Relaxed point defects in Bi4SiTe7 (P-3m1)

Each is one defect in a periodic cell, named by the atoms that it adds and removes. Nearby atoms may have rearranged, and its site needn't be the most stable one. Unless it was free, the lattice is the bulk crystal's, which may come from another functional.

Al in place of one Si atom (AlBi64Si15Te112, charge +1), relaxed in r2SCAN+rVV10:
192
Lattice="17.3432 0 0 8.6716 15.0196 0 0 0 24.422" pbc="T T T"
Si 4.364 0.012 -0.002
Si 8.672 0.01 -0.001
Si 12.979 0.019 0.004
Al 17.344 0.01 -0.002
Si 2.18 3.777 0.001
Si 13.008 7.518 -0.001
Si 17.344 7.52 0.004
Si 21.681 7.52 -0.001
Si 10.846 11.258 0.001
Si 15.175 11.273 0.008
Si 19.51 11.275 0.004
Si 23.842 11.27 -0.002
Te 2.103 1.222 1.527
Te 15.23 1.218 1.531
Te 8.667 12.59 1.533
Te 6.491 1.257 1.565
Te 10.849 1.257 1.564
Te 4.325 5.002 1.563
Te 8.669 5.012 1.561
Te 13.013 5.005 1.563
Te 17.342 5.018 1.563
Te 6.506 8.775 1.563
Te 10.833 8.778 1.561
Te 15.174 8.768 1.562
Te 19.508 8.769 1.562
Te 13.012 12.521 1.563
Te 17.341 12.523 1.564
Te 21.67 12.522 1.564
Bi 6.495 6.272 3.647
Bi 4.357 2.521 3.711
Bi 8.669 2.5 3.655
Bi 12.99 2.515 3.71
Bi 17.345 2.502 3.668
Bi 10.847 6.267 3.652
Bi 15.181 6.265 3.669
Bi 19.508 6.267 3.67
Bi 8.67 9.998 3.709
Bi 13.014 10.019 3.668
Bi 17.343 10.017 3.673
Bi 21.673 10.022 3.668
Bi 10.839 13.774 3.675
Bi 15.177 13.767 3.672
Bi 19.51 13.768 3.671
Bi 23.844 13.773 3.677
Te 8.667 0.004 5.415
Te 6.505 3.758 5.418
Te 10.829 3.757 5.413
Te 15.175 3.753 5.413
Te 19.502 3.754 5.414
Te 4.336 7.508 5.411
Te 8.667 7.502 5.411
Te 12.997 7.504 5.413
Te 17.338 7.508 5.419
Te 10.837 11.263 5.416
Te 15.17 11.261 5.42
Te 19.503 11.262 5.42
Te 23.835 11.264 5.421
Te 13 15.015 5.419
Te 21.669 15.015 5.424
Te 26.007 15.017 5.419
Te 2.173 1.259 8.403
Te 6.508 1.258 8.404
Te 10.846 1.257 8.407
Te 15.181 1.259 8.407
Te 4.339 5.014 8.404
Te 8.676 5.014 8.408
Te 13.014 5.013 8.408
Te 17.348 5.015 8.406
Te 6.507 8.771 8.406
Te 10.844 8.771 8.408
Te 15.18 8.768 8.404
Te 19.516 8.77 8.405
Te 8.676 12.525 8.406
Te 13.013 12.524 8.406
Te 17.348 12.523 8.405
Te 21.683 12.524 8.407
Bi 4.338 2.506 10.15
Bi 8.674 2.502 10.151
Bi 13.012 2.506 10.154
Bi 17.347 2.506 10.151
Bi 6.502 6.264 10.151
Bi 10.845 6.263 10.155
Bi 15.18 6.262 10.152
Bi 19.513 6.263 10.152
Bi 8.675 10.018 10.153
Bi 13.012 10.017 10.152
Bi 17.346 10.016 10.151
Bi 21.681 10.017 10.152
Bi 10.842 13.772 10.151
Bi 15.179 13.77 10.152
Bi 19.514 13.769 10.153
Bi 23.851 13.771 10.153
Te 0 0.001 12.214
Te 4.336 0.002 12.211
Te 8.672 0.001 12.214
Te 13.007 0 12.215
Te 2.169 3.756 12.212
Te 6.505 3.757 12.209
Te 10.838 3.755 12.212
Te 15.176 3.756 12.214
Te 4.335 7.511 12.214
Te 8.67 7.51 12.21
Te 13.008 7.511 12.214
Te 17.344 7.511 12.215
Te 6.503 11.266 12.214
Te 10.84 11.265 12.213
Te 15.177 11.266 12.215
Te 19.51 11.264 12.216
Bi 15.173 1.249 14.275
Bi 2.165 1.25 14.273
Bi 6.5 1.251 14.272
Bi 10.837 1.251 14.274
Bi 4.334 5.004 14.274
Bi 8.669 5.005 14.274
Bi 13.003 5.003 14.274
Bi 17.341 5.003 14.274
Bi 6.502 8.759 14.274
Bi 10.834 8.759 14.274
Bi 15.17 8.757 14.272
Bi 19.512 8.757 14.276
Bi 8.668 12.515 14.275
Bi 13.003 12.516 14.272
Bi 17.341 12.518 14.275
Bi 21.677 12.515 14.275
Te 4.332 2.498 16.018
Te 8.666 2.498 16.017
Te 13.003 2.498 16.019
Te 17.338 2.497 16.018
Te 6.5 6.252 16.019
Te 10.836 6.254 16.021
Te 15.171 6.25 16.017
Te 19.508 6.252 16.021
Te 8.667 10.007 16.019
Te 13.001 10.009 16.015
Te 17.339 10.008 16.019
Te 21.676 10.008 16.021
Te 10.834 13.763 16.018
Te 15.17 13.764 16.018
Te 19.509 13.764 16.021
Te 23.842 13.762 16.021
Te 4.344 0.019 18.999
Te 8.677 0.011 19.007
Te 13.015 0.022 19.004
Te 17.351 0.017 19.001
Te 2.18 3.771 19.001
Te 6.511 3.774 18.998
Te 10.843 3.773 18.998
Te 15.178 3.773 19.008
Te 8.677 7.528 19.001
Te 13.02 7.533 19.008
Te 17.348 7.536 19.014
Te 21.68 7.529 19.012
Te 6.514 11.282 19.011
Te 10.841 11.281 19.011
Te 15.186 11.278 19.011
Te 19.513 11.28 19.007
Bi 2.17 1.263 20.746
Bi 6.505 1.27 20.749
Bi 10.837 1.271 20.748
Bi 15.179 1.264 20.748
Bi 8.672 5.02 20.745
Bi 17.347 5.04 20.715
Bi 13.026 12.521 20.713
Bi 21.658 12.519 20.713
Bi 4.343 5.015 20.751
Bi 12.999 5.02 20.75
Bi 6.508 8.769 20.752
Bi 10.835 8.771 20.753
Bi 15.169 8.771 20.772
Bi 19.522 8.77 20.778
Bi 8.672 12.536 20.758
Bi 17.345 12.54 20.773
Te 17.347 2.444 22.888
Te 4.345 2.517 22.857
Te 8.674 2.517 22.858
Te 13.003 2.517 22.857
Te 6.508 6.269 22.859
Te 10.841 6.269 22.859
Te 15.182 6.257 22.859
Te 19.512 6.259 22.858
Te 8.674 10.019 22.858
Te 13.003 10.033 22.86
Te 17.347 10.025 22.862
Te 21.69 10.033 22.86
Te 10.785 13.816 22.891
Te 15.17 13.783 22.86
Te 19.522 13.783 22.858
Te 23.913 13.811 22.895
Si 6.508 3.766 24.415
Si 10.839 3.768 24.413
Si 15.168 3.78 24.419
Si 8.671 7.517 24.417

One interstitial H atom (Bi28HSi7Te49, charge +1), loosely relaxed in r2SCAN+rVV10:
85
Lattice="8.6716 7.5098 0 10.8395 -3.7549 0 -4.3358 0 -24.422" pbc="T T T"
Si -0.048 -0.061 -24.377
Si 8.821 -0.045 -24.4
Si 1.974 3.69 -24.267
Si 4.249 7.401 -24.268
H 3.961 -0.188 -24.219
Te 8.648 4.989 -22.857
Te 4.31 -2.654 -22.809
Te -2.213 1.221 -22.843
Te 10.793 1.214 -22.841
Te 2.007 1.275 -22.785
Te 6.588 1.293 -22.848
Te 4.291 4.98 -22.846
Bi 13.062 2.504 -20.771
Bi 6.503 6.215 -20.769
Bi 2.181 -1.262 -20.702
Bi 6.505 -1.281 -20.742
Bi 0.001 2.459 -20.712
Bi 4.256 2.475 -20.716
Bi 8.734 2.523 -20.524
Te -0.028 -0.072 -18.995
Te 4.303 -0.048 -18.993
Te 2.146 3.676 -18.969
Te 6.441 3.723 -18.975
Te 15.161 3.711 -18.997
Te 8.585 -0.042 -18.94
Te 10.865 3.735 -18.914
Te 8.62 -2.512 -16
Te 2.108 1.237 -16.005
Te 10.778 1.241 -16.008
Te 6.43 1.256 -16.002
Te 4.268 5 -16
Te 8.609 5.002 -15.998
Te 12.952 5.009 -15.991
Bi 2.102 -1.272 -14.259
Bi 6.446 -1.268 -14.258
Bi 10.779 -1.278 -14.264
Bi 4.262 2.479 -14.262
Bi 8.604 2.48 -14.266
Bi 12.936 2.478 -14.261
Bi 6.433 6.233 -14.265
Te -0.066 -0.029 -12.208
Te 4.265 -0.033 -12.209
Te 8.614 -0.03 -12.203
Te 12.936 -0.028 -12.207
Te 6.433 3.724 -12.213
Te 10.772 3.72 -12.208
Te 15.103 3.728 -12.206
Bi 8.613 -2.543 -10.155
Bi 2.108 1.219 -10.156
Bi 6.447 1.214 -10.159
Bi 10.778 1.227 -10.151
Bi 4.275 4.97 -10.16
Bi 8.607 4.969 -10.154
Bi 12.943 4.977 -10.155
Te 6.43 -1.311 -8.419
Te 10.77 -1.293 -8.415
Te 4.271 2.448 -8.424
Te 8.591 2.449 -8.415
Te 12.949 2.46 -8.417
Te 6.428 6.198 -8.413
Te 10.771 6.21 -8.412
Te 4.379 -0.004 -5.47
Te 13.044 0.037 -5.5
Te -0.028 0.085 -5.469
Te 10.829 3.784 -5.501
Te 8.64 0.006 -5.437
Te 6.499 3.756 -5.424
Te 15.18 3.775 -5.41
Bi 2.267 1.269 -3.844
Bi 10.869 1.292 -3.799
Bi 8.721 5.088 -3.845
Bi 6.545 1.215 -3.679
Bi 15.204 1.251 -3.671
Bi 8.598 -2.514 -3.611
Bi 13.032 5.008 -3.604
Te 6.401 -1.308 -1.607
Te 10.888 -1.209 -1.569
Te 4.309 2.5 -1.562
Te 8.728 2.535 -1.605
Te 13.002 2.513 -1.594
Te 17.32 2.507 -1.578
Te 10.821 6.26 -1.583
Si 9.507 0.494 -0.335
Si 15.259 3.746 -0.069
Si 11.022 3.905 -0.066

One interstitial H atom (Bi28HSi7Te49, charge -1), loosely relaxed in r2SCAN+rVV10:
85
Lattice="8.6716 7.5098 0 10.8395 -3.7549 0 -4.3358 0 -24.422" pbc="T T T"
Si -0.006 0.004 -23.542
Te 4.296 -2.498 -22.889
Te 10.831 1.201 -22.868
Te -2.383 1.334 -22.896
Te 6.486 1.256 -22.881
Te 2.377 1.361 -22.893
Te 8.644 4.801 -22.906
Te 4.365 5.033 -22.865
H 0.023 0.038 -22.003
Bi 13.021 2.523 -20.898
Bi 6.477 -1.225 -20.763
Bi 0.026 2.514 -20.752
Bi 4.376 2.57 -20.782
Bi 2.18 -1.224 -20.731
Bi 8.711 2.488 -20.732
Bi 6.51 6.252 -20.742
Te 8.677 -0.069 -19.004
Te 0.006 -0.021 -18.95
Te 4.288 0.013 -19.006
Te 10.878 3.744 -19.036
Te 15.158 3.713 -19.048
Te 2.145 3.762 -19.046
Te 6.544 3.755 -18.978
Te 4.343 -2.482 -16.02
Te 8.671 -2.488 -16.012
Te 2.166 1.279 -16.011
Te 6.506 1.267 -16.018
Te 10.842 1.272 -16.012
Te 4.331 5.028 -16.02
Te 8.683 5.025 -16.015
Bi 6.501 -1.254 -14.269
Bi 2.165 -1.249 -14.274
Bi 10.831 -1.249 -14.269
Bi 4.327 2.506 -14.276
Bi 8.667 2.507 -14.271
Bi 13.005 2.508 -14.271
Bi 6.501 6.255 -14.273
Te -0.007 -0.006 -12.215
Te 4.333 -0.004 -12.214
Te 8.669 0.001 -12.21
Te 15.175 3.747 -12.21
Te 2.165 3.754 -12.213
Te 6.498 3.75 -12.211
Te 10.837 3.753 -12.208
Bi 2.171 1.241 -10.152
Bi 8.67 -2.511 -10.142
Bi 6.503 1.241 -10.145
Bi 10.837 1.245 -10.141
Bi 4.336 4.996 -10.141
Bi 8.668 4.997 -10.148
Bi 13.006 4.997 -10.142
Te 6.493 -1.276 -8.406
Te 10.835 -1.277 -8.407
Te 4.32 2.47 -8.409
Te 8.662 2.477 -8.401
Te 13.003 2.476 -8.399
Te 6.496 6.236 -8.399
Te 10.831 6.231 -8.41
Te 4.333 0.017 -5.425
Te 13.02 0.03 -5.427
Te 0.017 0.065 -5.437
Te 8.651 0.052 -5.432
Te 6.493 3.79 -5.434
Te 10.858 3.816 -5.432
Te 15.163 3.813 -5.418
Bi 2.157 1.259 -3.693
Bi 6.475 1.298 -3.703
Bi 10.833 1.29 -3.727
Bi 8.715 5.1 -3.675
Bi 8.582 -2.459 -3.645
Bi 15.194 1.215 -3.64
Bi 13.025 5.034 -3.641
Te 6.548 -1.26 -1.597
Te 10.876 -1.215 -1.621
Te 8.664 2.519 -1.632
Te 12.989 2.525 -1.608
Te 17.344 2.529 -1.616
Te 4.34 2.586 -1.588
Te 10.773 6.247 -1.608
Si 10.83 -3.708 -0.083
Si 12.971 -0.01 -0.081
Si 8.719 0.122 -0.074
Si 6.461 3.764 -0.064
Si 10.871 3.76 -0.089
Si 15.212 3.818 -0.099

Sb in place of one Te atom (Bi28SbSi7Te48, charge -1), loosely relaxed in r2SCAN+rVV10:
84
Lattice="8.6716 7.5098 0 10.8395 -3.7549 0 -4.3358 0 -24.422" pbc="T T T"
Si 4.369 -0.071 -24.407
Si -0.056 -0.008 -24.417
Si 8.765 0.02 -24.373
Si 6.466 3.652 -24.367
Si 10.742 3.829 -24.387
Te 4.331 -2.517 -22.869
Te -2.176 1.24 -22.869
Te 2.169 1.232 -22.859
Te 6.501 1.245 -22.889
Te 10.808 1.229 -22.889
Te 4.333 4.989 -22.861
Te 8.684 4.984 -22.881
Bi 2.155 -1.259 -20.814
Bi 0.02 2.506 -20.812
Bi 4.355 2.478 -20.812
Bi 8.682 2.487 -20.772
Bi 6.493 -1.364 -20.614
Bi 13.111 2.531 -20.621
Bi 6.417 6.303 -20.613
Te 0.012 -0.02 -19.03
Te 4.31 -0.028 -19.027
Te 8.684 -0.03 -19.024
Te 2.174 3.694 -19.03
Te 6.5 3.701 -19.019
Te 10.827 3.727 -19.026
Sb 15.169 3.722 -18.846
Te 4.335 -2.477 -16.031
Te 8.692 -2.477 -16.026
Te 2.172 1.271 -16.016
Te 6.512 1.272 -16.026
Te 10.851 1.269 -16.024
Te 4.343 5.013 -16.027
Te 8.678 5.028 -16.025
Bi 2.166 -1.249 -14.28
Bi 6.503 -1.248 -14.289
Bi 10.842 -1.246 -14.274
Bi 4.335 2.5 -14.28
Bi 8.672 2.506 -14.281
Bi 13.009 2.506 -14.286
Bi 6.504 6.261 -14.289
Te -0.002 -0.005 -12.222
Te 4.337 -0.005 -12.225
Te 8.668 -0.004 -12.222
Te 2.171 3.754 -12.22
Te 6.507 3.758 -12.22
Te 10.843 3.751 -12.219
Te 15.179 3.756 -12.219
Bi 8.674 -2.514 -10.158
Bi 2.169 1.24 -10.161
Bi 6.504 1.244 -10.161
Bi 10.841 1.242 -10.159
Bi 4.335 5.002 -10.166
Bi 8.671 4.997 -10.16
Bi 13.011 4.998 -10.161
Te 6.497 -1.276 -8.423
Te 10.839 -1.278 -8.426
Te 4.328 2.483 -8.43
Te 8.666 2.477 -8.422
Te 13.002 2.477 -8.427
Te 6.498 6.231 -8.422
Te 10.835 6.234 -8.424
Te 0.01 0.043 -5.408
Te 4.343 0.042 -5.413
Te 8.678 0.031 -5.412
Te 13.011 0.035 -5.407
Te 6.512 3.797 -5.416
Te 10.846 3.789 -5.41
Te 15.176 3.79 -5.412
Bi 6.491 1.262 -3.662
Bi 10.834 1.273 -3.664
Bi 15.158 1.267 -3.651
Bi 13.002 5.006 -3.653
Bi 8.677 -2.486 -3.641
Bi 2.166 1.246 -3.636
Bi 8.644 5.017 -3.63
Te 10.825 -1.253 -1.58
Te 6.509 -1.227 -1.573
Te 4.354 2.524 -1.572
Te 8.681 2.533 -1.575
Te 13.012 2.525 -1.584
Te 17.371 2.502 -1.577
Te 10.849 6.296 -1.576
Si 10.842 -3.74 -0.032
Si 6.53 3.811 -0.008

Sb in place of one Te atom (Bi28SbSi7Te48, charge +1), loosely relaxed in r2SCAN+rVV10:
84
Lattice="8.6716 7.5098 0 10.8395 -3.7549 0 -4.3358 0 -24.422" pbc="T T T"
Te 4.267 -2.443 -22.986
Te 10.763 1.162 -22.979
Te 6.435 1.184 -22.861
Te 2.168 1.261 -22.927
Te 4.314 5.018 -22.928
Te 8.643 4.978 -22.925
Te -2.142 1.243 -22.822
Bi 6.355 -1.158 -20.951
Bi 12.9 2.689 -21.007
Bi -0.178 2.468 -20.89
Bi 2.046 -1.188 -20.751
Bi 8.702 2.477 -20.842
Bi 4.355 2.579 -20.781
Bi 6.35 6.177 -20.596
Te 8.597 -0.063 -19.091
Te 4.27 0.007 -19.061
Te 10.803 3.754 -19.088
Te -0.092 0.01 -18.997
Te 6.589 3.61 -19.028
Te 2.604 4.297 -18.887
Sb 14.871 3.084 -18.758
Te 4.387 -2.502 -15.971
Te 8.698 -2.507 -15.963
Te 2.235 1.291 -15.97
Te 10.89 1.266 -15.969
Te 8.716 5.027 -15.954
Te 6.544 1.25 -15.945
Te 4.475 4.984 -15.798
Bi 2.215 -1.252 -14.24
Bi 6.546 -1.267 -14.211
Bi 10.883 -1.252 -14.234
Bi 8.715 2.495 -14.219
Bi 13.045 2.494 -14.187
Bi 4.389 2.444 -14.138
Bi 6.595 6.275 -14.14
Te 8.716 -0.017 -12.165
Te 10.884 3.749 -12.16
Te 4.375 -0.051 -12.128
Te 0.094 0.006 -12.13
Te 2.202 3.727 -12.144
Te 6.559 3.734 -12.135
Te 15.221 3.74 -12.136
Bi 8.724 -2.52 -10.109
Bi 2.226 1.229 -10.085
Bi 6.55 1.229 -10.103
Bi 10.879 1.236 -10.103
Bi 4.382 4.987 -10.098
Bi 8.722 4.995 -10.095
Bi 13.049 4.981 -10.091
Te 6.542 -1.297 -8.376
Te 10.881 -1.284 -8.371
Te 4.388 2.47 -8.36
Te 8.705 2.467 -8.372
Te 13.043 2.46 -8.373
Te 6.541 6.225 -8.373
Te 10.882 6.215 -8.354
Te 8.662 0.015 -5.465
Te 12.987 0.035 -5.462
Te 10.813 3.774 -5.464
Te -0.006 0.038 -5.442
Te 4.328 0.025 -5.436
Te 6.495 3.8 -5.441
Te 15.157 3.783 -5.447
Bi 8.65 -2.496 -3.691
Bi 2.133 1.293 -3.733
Bi 6.491 1.281 -3.748
Bi 10.771 1.263 -3.722
Bi 15.097 1.287 -3.736
Bi 8.633 5.046 -3.706
Bi 12.94 5.004 -3.726
Te 6.443 -1.242 -1.624
Te 10.802 -1.24 -1.637
Te 4.349 2.5 -1.605
Te 8.681 2.513 -1.595
Te 12.968 2.49 -1.597
Te 17.379 2.524 -1.632
Te 10.849 6.291 -1.6
Si 4.382 0.052 -0.082
Si 8.609 0.062 -0.119
Si 19.288 3.761 -0.102
Si 10.793 3.943 -0.117
Si 14.943 3.854 -0.075
Si 13.082 -0.066 -0.028
Si 6.495 3.723 -0.021

Pb in place of one Bi atom (Bi63PbSi16Te112, charge -1), relaxed in r2SCAN+rVV10:
192
Lattice="17.3432 0 0 8.6716 15.0196 0 0 0 24.422" pbc="T T T"
Si 0.011 0.017 0.009
Si 4.307 0.018 0.019
Si 13.038 0.019 0.019
Si 15.186 3.751 0.007
Si 19.5 3.758 0.005
Si 17.345 7.476 0.019
Te 2.193 1.235 1.532
Te 15.149 1.238 1.535
Te 17.342 5.036 1.532
Te 15.178 8.76 1.55
Te 19.507 8.761 1.549
Te 6.499 1.246 1.551
Te 10.837 1.247 1.551
Te 4.329 5.004 1.56
Te 8.669 5.003 1.557
Te 13.009 5.004 1.561
Te 6.502 8.761 1.556
Te 10.838 8.762 1.556
Te 8.67 12.521 1.561
Te 13.009 12.517 1.55
Te 17.341 12.515 1.557
Te 21.676 12.519 1.55
Bi 8.673 2.498 3.65
Bi 13.012 10.014 3.65
Bi 21.678 10.014 3.649
Bi 19.517 13.769 3.649
Bi 4.318 2.521 3.694
Bi 13.029 2.519 3.689
Pb 17.347 2.504 3.72
Bi 15.167 6.23 3.694
Bi 19.519 6.231 3.694
Bi 6.502 6.258 3.658
Bi 10.841 6.253 3.658
Bi 8.674 10.017 3.659
Bi 17.346 10.003 3.651
Bi 10.817 13.773 3.691
Bi 15.171 13.769 3.651
Bi 23.875 13.775 3.691
Te 6.509 3.749 5.403
Te 10.826 3.745 5.402
Te 8.667 7.504 5.4
Te 12.998 7.512 5.402
Te 17.336 7.498 5.416
Te 21.679 7.513 5.404
Te 6.494 11.25 5.403
Te 10.842 11.249 5.402
Te 15.173 11.258 5.397
Te 19.506 11.259 5.398
Te 13 15.014 5.416
Te 17.338 15.011 5.397
Te 21.676 15.013 5.411
Te 2.224 3.783 5.463
Te 15.115 3.782 5.459
Te 8.669 14.949 5.458
Te 2.172 1.255 8.396
Te 6.509 1.257 8.4
Te 10.843 1.257 8.4
Te 15.179 1.255 8.397
Te 4.354 5.021 8.409
Te 8.677 5.016 8.406
Te 13 5.019 8.408
Te 17.347 5.013 8.398
Te 6.511 8.766 8.406
Te 10.843 8.767 8.407
Te 15.178 8.767 8.399
Te 19.516 8.768 8.4
Te 8.675 12.511 8.408
Te 13.012 12.521 8.399
Te 17.347 12.523 8.4
Te 21.683 12.521 8.399
Bi 4.341 2.508 10.145
Bi 8.675 2.507 10.148
Bi 13.01 2.508 10.146
Bi 17.347 2.506 10.144
Bi 15.176 6.26 10.146
Bi 19.517 6.261 10.146
Bi 13.01 10.015 10.149
Bi 17.346 10.016 10.146
Bi 21.684 10.015 10.148
Bi 10.842 13.766 10.146
Bi 15.178 13.77 10.146
Bi 19.515 13.77 10.146
Bi 23.852 13.766 10.146
Bi 6.507 6.26 10.156
Bi 10.845 6.26 10.155
Bi 8.675 10.016 10.157
Te 0 0 12.206
Te 4.335 0.001 12.205
Te 8.672 -0.001 12.207
Te 13.009 0.001 12.205
Te 2.168 3.755 12.206
Te 6.504 3.753 12.214
Te 10.84 3.753 12.214
Te 15.175 3.755 12.206
Te 8.673 7.509 12.224
Te 13.01 7.511 12.213
Te 17.344 7.509 12.205
Te 21.677 7.511 12.213
Te 10.841 11.266 12.214
Te 15.177 11.267 12.21
Te 19.51 11.267 12.208
Te 23.845 11.265 12.215
Bi 2.165 1.25 14.274
Bi 6.502 1.249 14.277
Bi 10.835 1.248 14.278
Bi 15.172 1.249 14.274
Bi 4.333 5.005 14.277
Bi 8.67 5.006 14.279
Bi 13.004 5.004 14.278
Bi 17.34 5.005 14.274
Bi 6.503 8.759 14.278
Bi 10.834 8.758 14.278
Bi 15.172 8.762 14.277
Bi 19.508 8.762 14.277
Bi 8.668 12.514 14.278
Bi 13.005 12.514 14.278
Bi 17.34 12.515 14.278
Bi 21.674 12.514 14.278
Te 4.33 2.497 16.022
Te 8.667 2.495 16.025
Te 13.004 2.497 16.023
Te 17.339 2.498 16.021
Te 6.498 6.253 16.023
Te 10.838 6.253 16.024
Te 15.172 6.252 16.023
Te 19.507 6.252 16.022
Te 8.668 10.01 16.024
Te 13.005 10.008 16.026
Te 17.339 10.007 16.024
Te 21.674 10.008 16.026
Te 10.835 13.764 16.021
Te 15.171 13.763 16.024
Te 19.508 13.763 16.025
Te 23.843 13.763 16.023
Te 0.007 0.01 19.007
Te 4.341 0.01 19.002
Te 8.679 0.009 19
Te 13.017 0.011 19.003
Te 2.174 3.762 19.005
Te 6.511 3.762 19.007
Te 10.844 3.763 19.005
Te 15.182 3.763 19.007
Te 4.343 7.521 19.005
Te 8.677 7.518 19
Te 13.014 7.521 19.005
Te 17.351 7.517 19
Te 6.508 11.273 19.006
Te 10.849 11.273 19.004
Te 15.185 11.276 18.996
Te 19.518 11.274 19
Bi 10.841 8.765 20.749
Bi 6.507 1.245 20.758
Bi 10.836 1.245 20.757
Bi 2.173 1.252 20.755
Bi 15.172 1.253 20.757
Bi 4.337 5.01 20.756
Bi 8.672 5.009 20.751
Bi 13.007 5.011 20.755
Bi 17.344 5.016 20.754
Bi 6.504 8.765 20.75
Bi 15.185 8.775 20.756
Bi 19.506 8.776 20.754
Bi 8.672 12.518 20.755
Bi 13.022 12.521 20.755
Bi 17.344 12.521 20.784
Bi 21.67 12.523 20.76
Te 15.173 6.262 22.849
Te 17.347 10.024 22.841
Te 15.186 13.765 22.843
Te 19.506 13.765 22.843
Te 4.344 2.507 22.852
Te 8.675 2.51 22.854
Te 13.007 2.509 22.851
Te 17.348 2.507 22.861
Te 6.507 6.259 22.857
Te 10.841 6.26 22.856
Te 19.519 6.263 22.853
Te 8.675 10.013 22.856
Te 13.007 10.012 22.853
Te 21.688 10.013 22.853
Te 10.842 13.764 22.85
Te 23.851 13.764 22.851
Si 8.669 0.001 24.419
Si 6.501 3.746 24.419
Si 10.842 3.747 24.419
Si 8.672 7.51 24.415
Si 13.016 7.511 24.419
Si 21.673 7.512 24.419
Si 10.846 11.271 24.419
Si 15.176 11.262 24.419
Si 19.514 11.265 24.418
Si 23.843 11.273 24.417

One Si vacancy (Bi28Si6Te49), relaxed in r2SCAN+rVV10:
83
Lattice="8.6701 7.5086 0 10.8377 -3.7543 0 -4.3351 0 -24.4506" pbc="T T T"
Si 8.574 -0.011 -24.443
Si -0.069 0.13 -24.439
Si 6.54 3.904 -24.441
Te 4.264 -2.498 -22.928
Te 6.518 1.205 -22.881
Te -2.104 1.327 -22.926
Te 2.165 1.256 -22.886
Te 10.878 1.288 -22.9
Te 4.374 4.946 -22.93
Te 8.618 5.03 -22.894
Bi 2.248 -1.255 -20.862
Bi -0.033 2.448 -20.857
Bi 8.674 2.508 -20.869
Bi 4.322 2.585 -20.871
Bi 6.486 -1.224 -20.731
Bi 13.006 2.492 -20.715
Bi 6.531 6.271 -20.741
Te 0.006 0.017 -19.053
Te 4.327 0.006 -19.058
Te 8.66 0.019 -19.072
Te 10.835 3.747 -19.067
Te 2.19 3.751 -19.053
Te 6.529 3.763 -19.077
Te 15.178 3.753 -19.004
Te 8.663 -2.5 -16.034
Te 2.165 1.249 -16.027
Te 6.494 1.249 -16.034
Te 10.838 1.249 -16.037
Te 4.337 5.005 -16.033
Te 8.668 5.008 -16.035
Te 13 5.002 -16.034
Bi 2.168 -1.257 -14.289
Bi 6.498 -1.255 -14.291
Bi 10.832 -1.25 -14.293
Bi 4.335 2.505 -14.289
Bi 8.668 2.502 -14.296
Bi 13.007 2.502 -14.29
Bi 6.497 6.258 -14.291
Te -0.002 -0.001 -12.22
Te 4.332 0.003 -12.219
Te 8.661 -0.001 -12.221
Te 13.001 -0.002 -12.221
Te 10.835 3.747 -12.224
Te 6.505 3.751 -12.222
Te 15.168 3.751 -12.221
Bi 8.67 -2.506 -10.153
Bi 2.161 1.249 -10.152
Bi 10.831 1.247 -10.154
Bi 4.336 5.002 -10.151
Bi 8.669 5.007 -10.152
Bi 13 5.009 -10.154
Bi 6.498 1.251 -10.147
Te 2.166 -1.251 -8.41
Te 6.498 -1.258 -8.408
Te 10.83 -1.255 -8.41
Te 4.329 2.502 -8.405
Te 8.672 2.501 -8.408
Te 13.002 2.502 -8.417
Te 6.504 6.251 -8.411
Te -0.004 0.003 -5.438
Te 4.336 0.008 -5.401
Te 8.651 -0.006 -5.388
Te 12.978 0.015 -5.399
Te 6.516 3.747 -5.389
Te 15.171 3.735 -5.398
Te 10.858 3.756 -5.389
Bi 8.643 -2.515 -3.697
Bi 2.174 1.28 -3.737
Bi 8.711 4.989 -3.704
Bi 10.857 1.172 -3.577
Bi 6.508 1.255 -3.638
Bi 15.22 1.315 -3.598
Bi 12.932 5.024 -3.588
Te 6.564 -1.273 -1.551
Te 4.28 2.474 -1.55
Te 13.008 2.501 -1.584
Te 8.657 2.552 -1.564
Te 10.84 -1.202 -1.536
Te 17.274 2.473 -1.541
Te 10.885 6.221 -1.54
Si 8.659 -0.139 -0.025
Si 15.267 3.66 -0.006
Si 6.623 3.776 -0.009
